Relaxed point defects in AgLi7Ga8Te16 (P-4)

Each is one defect in a periodic cell, named by the atoms that it adds and removes. Nearby atoms may have rearranged, and its site needn't be the most stable one. Unless it was free, the lattice is the bulk crystal's, which may come from another functional.

One interstitial H atom (Ag2Ga16HLi14Te32, charge +1), loosely relaxed in r2SCAN:
65
Lattice="-9.0124 -9.0124 0 9.0124 -9.0124 0 0 -9.0124 11.8707" pbc="T T T"
Li -4.493 -13.476 -0.001
Ga 0.001 -13.499 0.002
Ga -4.533 -8.988 0.006
Ga 0.016 -4.445 0.005
H 1.273 -9.264 0.585
Te 2.207 -13.412 1.444
Te -2.165 -13.595 1.473
Te -6.674 -9.039 1.529
Te 6.724 -8.946 1.54
Te -2.164 -4.587 1.463
Te 2.194 -4.363 1.464
Te -2.409 -8.953 1.585
Te 2.623 -9.055 1.668
Ga -2.217 -15.746 2.985
Li 2.257 -15.713 2.969
Li -2.259 -11.317 2.991
Li 6.773 -11.311 2.978
Ga -6.758 -11.23 2.985
Ga -2.245 -6.725 2.987
Li 2.237 -6.593 3.014
Ga 2.274 -11.381 3.076
Te -4.407 -15.669 4.442
Te 0.081 -20.177 4.458
Te -0.053 -15.82 4.464
Te 4.59 -15.65 4.456
Te -4.581 -11.327 4.457
Te 4.462 -11.329 4.497
Te 0.078 -11.156 4.457
Te -0.07 -6.811 4.457
Li 0.022 -22.502 5.938
Li -4.501 -17.978 5.944
Ga 0.012 -18.002 5.933
Ga -4.493 -13.495 5.937
Li 0.022 -13.494 5.944
Li -4.495 -8.985 5.906
Ga 0.028 -8.973 5.948
Ga 4.537 -13.514 5.975
Te -2.163 -18.072 7.413
Te 2.196 -17.94 7.401
Te -6.659 -13.587 7.416
Te 2.358 -13.583 7.431
Te -2.312 -13.429 7.407
Te 6.714 -13.417 7.434
Te -2.163 -9.071 7.393
Te 2.194 -8.918 7.426
Li 2.309 -20.26 8.857
Ga -2.252 -20.241 8.888
Ga -6.741 -15.756 8.901
Li -2.279 -15.751 8.887
Ga 2.281 -15.78 8.872
Li 6.756 -15.764 8.873
Ga -2.208 -11.246 8.863
Li 2.293 -11.247 8.893
Te 0.074 -24.656 10.347
Te -0.027 -20.358 10.328
Te 0.089 -15.604 10.328
Te -0.043 -11.314 10.35
Te -4.403 -20.171 10.397
Te 4.626 -20.181 10.354
Te -4.58 -15.83 10.399
Te 4.445 -15.802 10.383
Ag -0.432 -17.963 11.595
Ga 4.694 -17.995 11.765
Li -4.471 -13.492 11.842
Ag 0.03 -26.995 11.864

One interstitial H atom (Ag2Ga16HLi14Te32, charge -1), loosely relaxed in r2SCAN:
65
Lattice="-9.0124 -9.0124 0 9.0124 -9.0124 0 0 -9.0124 11.8707" pbc="T T T"
Li -4.494 -13.482 0
Ga -4.492 -8.939 0.022
Ga 4.42 -8.929 0.047
Ag 0.22 -8.912 0.152
Te 2.251 -13.502 1.273
Te -2.187 -4.547 1.45
Te 2.163 -4.368 1.443
Te -2.14 -13.633 1.472
Te -6.657 -8.997 1.546
Te -2.296 -8.868 1.47
Te 6.685 -8.946 1.454
Te 2.473 -9.279 1.65
Li 2.203 -6.828 2.748
Li -2.359 -11.254 2.848
Ga -2.271 -15.818 2.958
Li 2.219 -15.612 3.039
Li 6.683 -11.255 2.953
Ga -6.789 -11.226 2.951
Ga -2.245 -6.707 2.977
Ga 2.081 -12.304 3.604
Te 0.041 -20.183 4.43
Te -4.493 -15.651 4.37
Te -4.61 -11.313 4.429
Te -0.094 -11.042 4.358
Te -0.035 -6.73 4.41
Te -0.139 -15.867 4.484
Te 4.61 -15.639 4.481
H 1.878 -13.632 4.504
Te 4.359 -11.383 4.479
Li 0.184 -13.417 5.794
Li 4.468 -8.977 5.842
Li 0.028 -22.475 5.948
Ga -0.027 -18.031 5.948
Li 4.478 -17.994 5.911
Ga -4.458 -13.505 5.898
Ga 0.015 -8.918 5.875
Ga 4.597 -13.479 6.024
Te -2.263 -13.413 7.35
Te -2.169 -9.052 7.349
Te -2.22 -18.112 7.399
Te 2.153 -17.917 7.428
Te -6.634 -13.554 7.396
Te 2.18 -8.907 7.373
Te 2.396 -13.557 7.494
Te 6.761 -13.424 7.502
Li -2.261 -15.748 8.83
Ga -2.244 -11.227 8.833
Li 2.262 -20.25 8.916
Li 6.709 -15.795 8.878
Ga -6.757 -15.743 8.853
Ga 2.247 -15.743 8.934
Li 2.3 -11.208 8.904
Ga -2.229 -20.242 8.953
Te 0.051 -24.683 10.288
Te 4.623 -20.088 10.33
Te -4.583 -15.828 10.335
Te -0.057 -11.312 10.319
Te -0.06 -20.294 10.429
Te -4.414 -20.146 10.43
Te 4.428 -15.797 10.384
Te 0.044 -15.663 10.367
Li -4.425 -13.433 11.712
Ga 0.007 -22.537 11.826
Ga -0.01 -13.469 11.835
Ag -8.965 -17.987 11.864

One interstitial H atom (Ag2Ga16HLi14Te32, atomic moments summing to 0.6 μB), relaxed in r2SCAN:
65
Lattice="-9.0124 -9.0124 0 9.0124 -9.0124 0 0 -9.0124 11.8707" pbc="T T T"
Li -4.499 -13.523 0.022
Ga 0.008 -13.54 0.004
Ga -0.02 -4.534 0.021
Ag -0.036 -9.094 0.076
Ga 4.549 -8.995 0.058
Te -2.152 -13.615 1.5
Te 2.19 -13.437 1.474
Te -6.675 -9.089 1.507
Te 2.342 -9.052 1.503
Te -2.386 -9.015 1.53
Te 6.733 -8.917 1.536
Te -2.196 -4.607 1.478
Te 2.169 -4.428 1.484
Li 6.841 -11.275 2.897
Ga 2.284 -11.247 2.937
Ga -2.252 -6.798 2.935
Ga -2.182 -15.757 3.026
Li 2.264 -15.758 2.969
Ga -6.752 -11.272 2.977
Li -2.24 -11.326 3.007
Li 2.273 -6.739 2.99
Te 4.512 -11.187 4.309
Te 0.087 -20.185 4.449
Te 4.615 -15.668 4.413
Te 0.117 -11.183 4.444
Te -0.079 -6.844 4.425
Te -0.011 -15.806 4.548
Te -4.392 -15.672 4.463
Te -4.579 -11.329 4.467
Ga 4.66 -13.384 5.763
Li -4.492 -17.988 5.925
Li 4.483 -17.98 5.935
Li -8.986 -13.516 5.902
Ga -4.512 -13.503 5.941
Ga -0.003 -9.004 5.914
Ga 0.036 -18.035 5.971
Li -0.077 -13.408 6.005
Te 2.445 -13.889 7.27
Te -2.164 -18.124 7.412
Te -6.684 -13.611 7.415
Te 6.745 -13.452 7.397
Te -2.175 -9.097 7.402
Te 2.178 -8.937 7.383
Te 2.18 -18.027 7.477
Te -2.365 -13.434 7.462
H 3.289 -13.062 8.526
Li 2.226 -11.24 8.828
Ga -2.224 -20.305 8.879
Li 2.286 -20.335 8.939
Ga -6.778 -15.79 8.893
Li -2.326 -15.801 8.877
Li 6.692 -15.784 8.879
Ga -2.253 -11.247 8.918
Ga 2.144 -15.916 9.073
Te 0.042 -24.703 10.341
Te -4.429 -20.234 10.344
Te -0.039 -11.395 10.341
Te -0.06 -20.392 10.371
Te 4.618 -20.176 10.432
Te -4.614 -15.874 10.386
Te 4.416 -15.865 10.445
Te -0.088 -15.749 10.464
Li -4.511 -13.529 11.844
Ag 0.019 -9.035 11.846
Ga -4.525 -18.057 11.854
